Relaxed structures from a DFT study of atomic F adsorbed on Si-terminated hexagonal MoSi2(10-11)

They can include metastable forms and reference structures, such as a clean host or a free molecule. Learned potentials proposed many of the starting structures, and made any amorphous part.

A slab (FMo18Si42), relaxed in rev-vdW-DF2 with the first 27 atoms held:
61
Lattice="10.3614 0 0 -1.1248 10.3002 0 0 0 22.5" pbc="T T F"
Si 4.466 0.665 6
Si 9.451 2.389 6.018
Si 7.545 4.098 6
Si 2.169 5.822 6.018
Si 0.262 7.532 6
Si 5.248 9.255 6.018
Si 1.502 1.751 6.596
Si 4.58 5.184 6.596
Si 7.659 8.617 6.596
Si 7.383 1.099 7.139
Mo 5.476 2.832 7.148
Si 0.1 4.532 7.139
Mo 8.555 6.265 7.148
Si 3.179 7.965 7.139
Mo 1.273 9.699 7.148
Mo 9.818 0.487 7.717
Mo 2.536 3.92 7.717
Mo 5.614 7.354 7.717
Si 3.408 1.566 8.296
Mo 8.417 3.292 8.287
Si 6.487 4.999 8.296
Mo 1.134 6.726 8.287
Si -0.796 8.433 8.296
Mo 4.213 10.159 8.287
Si 0.491 2.657 8.839
Si 3.57 6.09 8.839
Si 6.649 9.524 8.839
Si 1.386 0.369 9.377
Si 6.365 2.116 9.418
Si 4.464 3.807 9.374
Si 9.439 5.514 9.425
Si 7.548 7.24 9.385
Si 2.173 8.976 9.424
Si 8.765 1.474 10.07
Si 1.493 4.907 10.078
Si 4.565 8.337 10.064
Mo 2.344 2.556 10.479
Mo 5.419 5.986 10.477
Si 0.098 7.671 10.495
Si 4.267 0.843 10.574
Si 7.36 4.27 10.584
Mo 8.492 9.405 10.564
Mo 6.67 0.206 11.14
Mo 9.79 3.617 11.19
Mo 2.51 7.054 11.179
Mo 5.263 3.053 11.604
Mo 8.347 6.468 11.627
Mo 1.083 9.906 11.612
Si 0.35 1.27 11.826
Si 3.396 4.708 11.833
Si 6.432 8.122 11.797
Si 0.409 5.809 12.228
Si 3.479 9.271 12.216
Si 7.633 2.416 12.257
Si 8.648 0.197 12.714
Si -0.62 8.342 12.727
Si 3.252 1.732 12.826
Si 1.517 3.436 12.847
Si 6.293 5.162 12.819
Si 4.588 6.882 12.844
F 7.597 10.001 14.259

A slab (FMo18Si42), relaxed in rev-vdW-DF2 with the first 27 atoms held:
61
Lattice="10.3614 0 0 -1.1248 10.3002 0 0 0 22.5" pbc="T T F"
Si 4.466 0.665 6
Si 9.451 2.389 6.018
Si 7.545 4.098 6
Si 2.169 5.822 6.018
Si 0.262 7.532 6
Si 5.248 9.255 6.018
Si 1.502 1.751 6.596
Si 4.58 5.184 6.596
Si 7.659 8.617 6.596
Si 7.383 1.099 7.139
Mo 5.476 2.832 7.148
Si 0.1 4.532 7.139
Mo 8.555 6.265 7.148
Si 3.179 7.965 7.139
Mo 1.273 9.699 7.148
Mo 9.818 0.487 7.717
Mo 2.536 3.92 7.717
Mo 5.614 7.354 7.717
Si 3.408 1.566 8.296
Mo 8.417 3.292 8.287
Si 6.487 4.999 8.296
Mo 1.134 6.726 8.287
Si -0.796 8.433 8.296
Mo 4.213 10.159 8.287
Si 0.491 2.657 8.839
Si 3.57 6.09 8.839
Si 6.649 9.524 8.839
Si 1.39 0.374 9.364
Si 6.356 2.11 9.422
Si 4.466 3.802 9.375
Si 9.442 5.542 9.431
Si 7.546 7.24 9.371
Si 2.156 8.971 9.44
Si 8.762 1.482 10.075
Si 1.484 4.922 10.089
Si 4.563 8.349 10.103
Mo 2.344 2.56 10.47
Mo 5.42 5.986 10.467
Mo 8.492 9.425 10.476
Si 4.268 0.813 10.641
Si 7.352 4.273 10.588
Si 0.07 7.715 10.586
Mo 6.72 0.212 11.13
Mo 9.783 3.633 11.178
Mo 2.509 7.059 11.21
Mo 5.26 3.047 11.617
Mo 8.331 6.493 11.613
Mo 1.026 9.934 11.589
Si 0.304 1.288 11.808
Si 3.396 4.7 11.823
Si 6.454 8.157 11.843
Si 7.668 2.399 12.225
Si 0.369 5.86 12.239
Si 3.38 9.269 12.38
Si 8.768 0.021 12.815
Si 3.182 1.731 12.825
Si 1.472 3.449 12.819
Si 6.321 5.16 12.819
Si 4.585 6.835 12.803
Si 9.385 8.599 12.833
F 3.768 9.559 13.943

A slab (FMo18Si42), relaxed in rev-vdW-DF2 with the first 27 atoms held:
61
Lattice="10.3614 0 0 -1.1248 10.3002 0 0 0 22.5" pbc="T T F"
Si 4.466 0.665 6
Si 9.451 2.389 6.018
Si 7.545 4.098 6
Si 2.169 5.822 6.018
Si 0.262 7.532 6
Si 5.248 9.255 6.018
Si 1.502 1.751 6.596
Si 4.58 5.184 6.596
Si 7.659 8.617 6.596
Si 7.383 1.099 7.139
Mo 5.476 2.832 7.148
Si 0.1 4.532 7.139
Mo 8.555 6.265 7.148
Si 3.179 7.965 7.139
Mo 1.273 9.699 7.148
Mo 9.818 0.487 7.717
Mo 2.536 3.92 7.717
Mo 5.614 7.354 7.717
Si 3.408 1.566 8.296
Mo 8.417 3.292 8.287
Si 6.487 4.999 8.296
Mo 1.134 6.726 8.287
Si -0.796 8.433 8.296
Mo 4.213 10.159 8.287
Si 0.491 2.657 8.839
Si 3.57 6.09 8.839
Si 6.649 9.524 8.839
Si 1.39 0.37 9.369
Si 6.372 2.104 9.416
Si 4.475 3.805 9.372
Si 9.435 5.544 9.432
Si 7.551 7.241 9.379
Si 2.156 8.963 9.426
Si 8.772 1.481 10.083
Si 1.471 4.911 10.058
Si 4.559 8.343 10.079
Mo 2.345 2.557 10.481
Mo 5.445 5.984 10.505
Mo 8.502 9.424 10.473
Si 4.264 0.823 10.569
Si 7.349 4.271 10.595
Si 0.061 7.697 10.595
Mo 6.696 0.203 11.17
Mo 9.786 3.618 11.169
Mo 2.5 7.053 11.162
Mo 5.244 3.029 11.619
Mo 8.372 6.509 11.619
Mo 1.052 9.918 11.606
Si 0.318 1.276 11.832
Si 3.304 4.684 11.806
Si 6.46 8.159 11.811
Si 7.673 2.393 12.216
Si 0.406 5.817 12.224
Si 3.443 9.29 12.24
Si 8.751 0.012 12.826
Si 3.214 1.711 12.823
Si 4.515 6.97 12.836
Si 9.387 8.639 12.83
Si 1.482 3.428 12.861
Si 5.749 5.008 12.96
F 7.27 5.512 13.546
